Relaxed surfaces of CoPt3Bi8 (P2/m)

Miller indices refer to the conventional cell with roughly a = 5.8 Å, b = 4.0 Å, c = 13.6 Å, beta = 90.1°. A slab's termination, or an adsorbate's site, needn't be the most stable one. Unless it was free, the lattice is the bulk crystal's, which may come from another functional.

A (110) slab (32 Bi, 4 Co and 12 Pt atoms), relaxed in r2SCAN+rVV10:
48
Lattice="6.9146 0 0 -0.0299 13.453 0 0 0 25.8225" pbc="T T F"
Bi 1.056 4.254 7.277
Bi 4.504 5.754 7.259
Bi 1.017 11.205 7.418
Bi 4.33 12.58 7.475
Pt 2.103 6.635 8.143
Pt 5.551 3.397 8.164
Pt 5.529 10.211 8.21
Co 2.057 13.368 8.347
Bi 3.032 2.344 8.626
Bi 6.495 7.645 8.567
Bi 3.015 9.21 8.597
Bi 6.591 0.883 8.724
Bi 5.877 4.276 10.637
Bi 2.414 5.739 10.617
Bi 5.852 11.202 10.66
Bi 2.304 12.548 10.66
Pt 6.858 6.757 11.239
Co 6.872 0.032 11.298
Pt 3.402 3.279 11.28
Pt 3.405 10.102 11.278
Bi 0.894 9.226 11.944
Bi 4.47 0.849 12.031
Bi 0.903 2.326 11.958
Bi 4.367 7.644 11.979
Bi 0.147 5.804 13.843
Bi 0.044 12.599 13.792
Bi 3.62 4.222 13.879
Bi 3.611 11.122 13.865
Pt 1.109 3.345 14.545
Pt 1.112 10.168 14.542
Co 4.556 13.416 14.525
Pt 4.57 6.691 14.584
Bi 2.209 0.9 15.162
Bi 5.576 2.246 15.163
Bi 2.099 7.708 15.206
Bi 5.552 9.172 15.185
Bi 4.837 12.565 17.099
Bi 1.499 4.238 17.225
Bi 1.481 11.104 17.196
Bi 4.934 5.803 17.256
Co 2.456 0.08 17.476
Pt 5.899 3.236 17.612
Pt 2.41 6.813 17.68
Pt 5.877 10.051 17.658
Bi 0.183 0.868 18.347
Bi 3.497 2.243 18.405
Bi 3.457 9.193 18.546
Bi 0.01 7.693 18.564

A (10-2) slab (24 Bi, 3 Co and 9 Pt atoms), relaxed in r2SCAN+rVV10:
36
Lattice="4.0491 0 0 0 17.4879 0 0 0 26.7877" pbc="T T F"
Bi 2.025 4.988 7.247
Bi 2.025 14.71 7.709
Bi 0 2.425 8.039
Bi 0 11.461 8.552
Pt 2.025 0.785 9.1
Pt 0 5.144 9.084
Pt 2.025 9.694 9.213
Co 0 13.911 9.171
Bi 0 7.857 9.559
Bi 0 16.512 9.632
Bi 2.025 13.57 10.821
Bi 2.025 4.88 10.898
Bi 2.025 1.936 11.528
Bi 2.025 10.664 11.755
Bi 0 7.814 12.667
Bi 0 16.378 12.74
Pt 0 1.582 13.394
Pt 2.025 6.025 13.386
Co 0 10.326 13.394
Pt 2.025 14.626 13.402
Bi 0 4.273 14.048
Bi 0 12.837 14.121
Bi 2.025 9.987 15.032
Bi 2.025 1.228 15.26
Bi 2.025 15.771 15.89
Bi 2.025 7.081 15.967
Bi 0 4.139 17.156
Bi 0 12.794 17.229
Co 0 6.74 17.616
Pt 2.025 10.957 17.574
Pt 2.025 2.378 17.687
Pt 0 15.507 17.704
Bi 0 9.19 18.235
Bi 0 0.738 18.749
Bi 2.025 5.941 19.079
Bi 2.025 15.663 19.54

A (10-4) slab (64 Bi, 8 Co and 24 Pt atoms), relaxed in r2SCAN+rVV10:
96
Lattice="8.0982 0 0 0 26.1151 0 0 0 26.0096" pbc="T T F"
Pt 0 3.206 7.999
Bi 4.049 18.825 8.154
Bi 2.039 12.487 8.548
Bi 6.06 12.487 8.548
Bi 0 22.444 8.502
Bi 4.049 22.457 8.455
Bi 2.051 25.52 8.512
Bi 6.047 25.52 8.512
Bi 0 5.777 8.642
Bi 4.049 9.471 8.626
Bi 2.18 15.648 8.58
Bi 5.918 15.648 8.58
Bi 0 18.745 8.567
Bi 4.049 5.717 8.656
Bi 0 9.417 8.799
Pt 2.03 20.586 8.771
Pt 6.068 20.586 8.771
Pt 2.073 7.591 8.897
Pt 6.025 7.591 8.897
Bi 2.316 2.456 8.994
Bi 5.782 2.456 8.994
Co 0 16.389 9.576
Co 0 11.643 9.979
Co 4.049 11.649 10.005
Pt 0 24.737 10.183
Pt 4.049 24.749 10.256
Bi 0 13.975 11.066
Bi 4.049 17.75 11.108
Bi 4.049 13.89 11.37
Pt 2.066 15.834 11.368
Pt 6.032 15.834 11.368
Bi 1.96 20.895 11.396
Bi 6.138 20.895 11.396
Bi 0 4.697 11.525
Bi 2.03 10.874 11.507
Bi 6.069 10.874 11.507
Bi 4.049 4.734 11.569
Bi 2.042 7.779 11.592
Bi 6.056 7.779 11.592
Bi 0 0.945 11.664
Pt 2.061 2.775 11.699
Pt 6.037 2.775 11.699
Bi 0 17.684 11.733
Bi 4.049 0.853 11.897
Bi 2.001 23.888 11.869
Bi 6.097 23.888 11.869
Pt 4.049 19.872 12.879
Co 0 6.887 12.978
Co 4.049 6.91 13.032
Pt 0 20.04 13.131
Bi 0 12.945 14.113
Bi 2.048 16.024 14.14
Bi 6.05 16.024 14.14
Pt 1.988 11.022 14.311
Pt 6.111 11.022 14.311
Bi 4.049 12.852 14.345
Bi 4.049 22.228 14.276
Bi 2.007 6.018 14.418
Bi 6.092 6.018 14.418
Bi 0 9.064 14.441
Bi 2.02 2.923 14.503
Bi 6.079 2.923 14.503
Bi 4.049 9.1 14.485
Bi 2.089 19.018 14.614
Bi 6.009 19.018 14.614
Pt 1.983 24.078 14.642
Pt 6.115 24.078 14.642
Bi 0 26.023 14.64
Bi 0 22.163 14.902
Bi 4.049 25.937 14.943
Pt 0 15.163 15.754
Pt 4.049 15.175 15.827
Co 0 2.149 16.004
Co 4.049 2.154 16.031
Co 4.049 23.523 16.434
Bi 1.733 11.341 17.016
Bi 6.365 11.341 17.016
Pt 1.976 6.206 17.113
Pt 6.122 6.206 17.113
Bi 4.049 4.38 17.21
Pt 2.019 19.327 17.238
Pt 6.079 19.327 17.238
Bi 0 4.326 17.384
Bi 4.049 8.02 17.367
Bi 0 8.08 17.354
Bi 4.049 21.167 17.443
Bi 1.869 24.265 17.43
Bi 6.229 24.265 17.43
Bi 2.011 1.31 17.462
Bi 6.088 1.31 17.462
Bi 1.998 14.392 17.498
Bi 6.1 14.392 17.498
Bi 4.049 17.468 17.507
Bi 0 17.455 17.555
Bi 0 21.087 17.855
Pt 4.049 10.591 18.011
